Relaxed structures: F-43m AlP(110) on Pmc21 InGaN2(100) [wurtzite (11-20)]

3 cells of AlP(110) on 2 of InGaN2(100), with [001] along [001]; the film is strained by +0.9% and −0.2% in the plane and +0.0% along its normal. The learned potential PET-MAD placed the film on the substrate, for up to three pairs of terminations. DFT then relaxed up to 6 Å on each side of the interface, with the rest of the substrate held and the rest of the film rigid, and the same atoms of each slab alone.

The strained slab of F-43m AlP(110) alone (30 Al and 30 P atoms), relaxed in r2SCAN+rVV10:
60
Lattice="5.4497 0 0 0 11.697 0 0 0 30.72" pbc="T T F"
P 2.818 0.487 6.505
P 2.816 4.386 6.505
P 2.817 8.285 6.505
Al 3.911 2.439 7.105
Al 3.91 6.337 7.105
Al 3.911 10.236 7.106
Al 1.592 0.487 8.526
Al 1.592 4.385 8.527
Al 1.593 8.284 8.526
P 0.236 2.436 8.615
P 0.236 6.335 8.615
P 0.237 10.234 8.615
P 2.938 0.489 10.516
P 2.939 4.389 10.516
P 2.939 8.287 10.517
Al 4.303 2.439 10.556
Al 4.303 6.338 10.556
Al 4.303 10.237 10.556
Al 1.592 0.487 12.462
P 0.237 2.437 12.463
Al 1.592 4.386 12.462
P 0.237 6.336 12.463
Al 1.592 8.285 12.462
P 0.237 10.235 12.463
P 2.962 0.487 14.395
Al 4.317 2.437 14.395
P 2.962 4.386 14.395
Al 4.317 6.335 14.395
P 2.962 8.285 14.395
Al 4.317 10.235 14.395
Al 1.592 0.487 16.327
P 0.237 2.437 16.327
Al 1.592 4.386 16.327
P 0.237 6.336 16.327
Al 1.592 8.285 16.327
P 0.237 10.235 16.327
P 2.962 0.487 18.26
Al 4.317 2.437 18.26
P 2.962 4.386 18.26
Al 4.317 6.335 18.26
P 2.962 8.285 18.26
Al 4.317 10.235 18.26
Al 1.577 0.489 20.165
P 0.214 2.439 20.205
Al 1.577 4.388 20.165
P 0.214 6.338 20.205
Al 1.577 8.287 20.165
P 0.214 10.237 20.205
P 2.961 0.487 22.104
P 2.961 4.386 22.104
P 2.961 8.285 22.104
Al 4.316 2.436 22.193
Al 4.316 6.335 22.193
Al 4.316 10.234 22.193
Al 1.185 0.489 23.614
Al 1.185 4.388 23.614
Al 1.185 8.287 23.614
P 0.092 2.437 24.215
P 0.092 6.335 24.215
P 0.092 10.234 24.215

The interface (30 Al, 28 Ga, 28 In, 56 N and 30 P atoms), relaxed in r2SCAN+rVV10:
172
Lattice="5.4497 0 0 0 11.697 0 0 0 56" pbc="T T F"
N 4.89 1.085 7.52
N 2.165 4.765 7.521
N 4.89 6.934 7.52
N 2.165 10.613 7.521
In 2.839 0.889 7.629
In 0.112 4.96 7.626
In 2.839 6.738 7.629
In 0.112 10.808 7.626
Ga 0.002 1.978 9.138
N 1.946 2.096 9.13
N 4.671 3.754 9.128
Ga 2.727 3.872 9.138
Ga 0.002 7.827 9.138
N 1.946 7.945 9.13
N 4.671 9.603 9.128
Ga 2.727 9.72 9.138
In 2.729 1.014 10.837
N 4.904 1.08 10.837
In 0.004 4.834 10.837
N 2.178 4.769 10.838
In 2.729 6.862 10.837
N 4.904 6.928 10.837
N 2.178 10.617 10.838
In 0.004 10.683 10.837
Ga 0.007 1.987 12.498
N 1.951 2.085 12.498
N 4.676 3.763 12.498
Ga 2.732 3.862 12.498
Ga 0.007 7.835 12.498
N 1.951 7.934 12.498
N 4.676 9.612 12.498
Ga 2.732 9.71 12.498
In 2.726 1.012 14.168
N 4.896 1.078 14.168
In 0.001 4.837 14.168
N 2.172 4.771 14.168
In 2.726 6.86 14.168
N 4.896 6.926 14.168
N 2.172 10.619 14.168
In 0.001 10.685 14.168
Ga 0.007 1.987 15.839
N 1.951 2.085 15.839
N 4.676 3.763 15.839
Ga 2.732 3.862 15.839
Ga 0.007 7.835 15.839
N 1.951 7.934 15.839
N 4.676 9.612 15.839
Ga 2.732 9.71 15.839
In 2.726 1.012 17.509
N 4.896 1.078 17.509
In 0.001 4.837 17.509
N 2.172 4.771 17.509
In 2.726 6.86 17.509
N 4.896 6.926 17.509
N 2.172 10.619 17.509
In 0.001 10.685 17.509
Ga 0.007 1.987 19.18
N 1.951 2.085 19.18
N 4.676 3.763 19.18
Ga 2.732 3.862 19.18
Ga 0.007 7.835 19.18
N 1.951 7.934 19.18
N 4.676 9.612 19.18
Ga 2.732 9.71 19.18
In 2.726 1.012 20.85
N 4.896 1.078 20.85
In 0.001 4.837 20.85
N 2.172 4.771 20.85
In 2.726 6.86 20.85
N 4.896 6.926 20.85
N 2.172 10.619 20.85
In 0.001 10.685 20.85
Ga 0.007 1.987 22.521
N 1.951 2.085 22.521
N 4.676 3.763 22.521
Ga 2.732 3.862 22.521
Ga 0.007 7.835 22.521
N 1.951 7.934 22.521
N 4.676 9.612 22.521
Ga 2.732 9.71 22.521
In 2.726 1.012 24.191
N 4.896 1.078 24.191
In 0.001 4.837 24.191
N 2.172 4.771 24.191
In 2.726 6.86 24.191
N 4.896 6.926 24.191
N 2.172 10.619 24.191
In 0.001 10.685 24.191
Ga 0.052 2.014 25.773
Ga 2.759 3.827 25.849
Ga 0 7.838 25.829
N 1.933 7.959 25.835
N 1.994 2.049 25.917
N 4.707 3.771 25.884
N 4.686 9.629 25.922
Ga 2.736 9.719 25.883
N 4.906 1.083 27.349
In 2.677 6.797 27.433
N 4.865 6.822 27.354
N 2.186 4.701 27.517
In 2.775 0.942 27.626
In 0.02 4.821 27.594
N 2.167 10.587 27.56
In 0.029 10.668 27.633
Ga 0.023 2.053 28.82
Ga 2.757 3.953 29.241
Ga 4.857 7.588 29.204
N 2.976 7.888 29.209
N 1.929 2.12 29.284
Ga 2.871 9.872 29.3
N 4.687 3.696 29.36
N 4.522 10.752 29.481
Al 1.55 7.541 30.376
P 1.337 1.642 30.949
P 1.825 5.263 30.993
Al 5.428 11.177 30.982
Al 0.054 3.744 31.091
P 1.67 9.666 31.297
P 4.454 7.458 32.787
Al 2.902 1.613 32.93
P 4.245 3.566 33.017
Al 3.042 5.601 33.035
P 4.31 11.436 33.013
Al 3.119 9.374 33.089
Al 0.185 7.468 34.821
P 1.59 1.632 34.88
Al 0.251 3.575 34.901
P 1.578 5.533 34.888
P 1.596 9.402 34.907
Al 0.275 11.371 34.907
Al 2.967 1.624 36.819
P 4.322 3.574 36.819
Al 2.967 5.523 36.819
P 4.322 7.473 36.819
Al 2.967 9.422 36.819
P 4.322 11.371 36.819
P 1.597 1.624 38.752
Al 0.242 3.573 38.752
P 1.597 5.523 38.752
Al 0.242 7.472 38.752
P 1.597 9.422 38.752
Al 0.242 11.371 38.752
Al 2.967 1.624 40.684
P 4.322 3.574 40.684
Al 2.967 5.523 40.684
P 4.322 7.473 40.684
Al 2.967 9.422 40.684
P 4.322 11.371 40.684
P 1.597 1.624 42.617
Al 0.242 3.573 42.617
P 1.597 5.523 42.617
Al 0.242 7.472 42.617
P 1.597 9.422 42.617
Al 0.242 11.371 42.617
Al 2.982 1.626 44.522
Al 2.982 5.525 44.522
Al 2.982 9.424 44.522
P 4.345 3.575 44.562
P 4.345 7.474 44.562
P 4.345 11.373 44.562
P 1.598 1.624 46.461
P 1.598 5.523 46.461
P 1.598 9.422 46.461
Al 0.243 3.573 46.55
Al 0.243 7.472 46.55
Al 0.243 11.371 46.55
Al 3.374 1.626 47.971
Al 3.374 5.525 47.971
Al 3.374 9.424 47.971
P 4.467 3.573 48.572
P 4.467 7.472 48.572
P 4.467 11.371 48.572
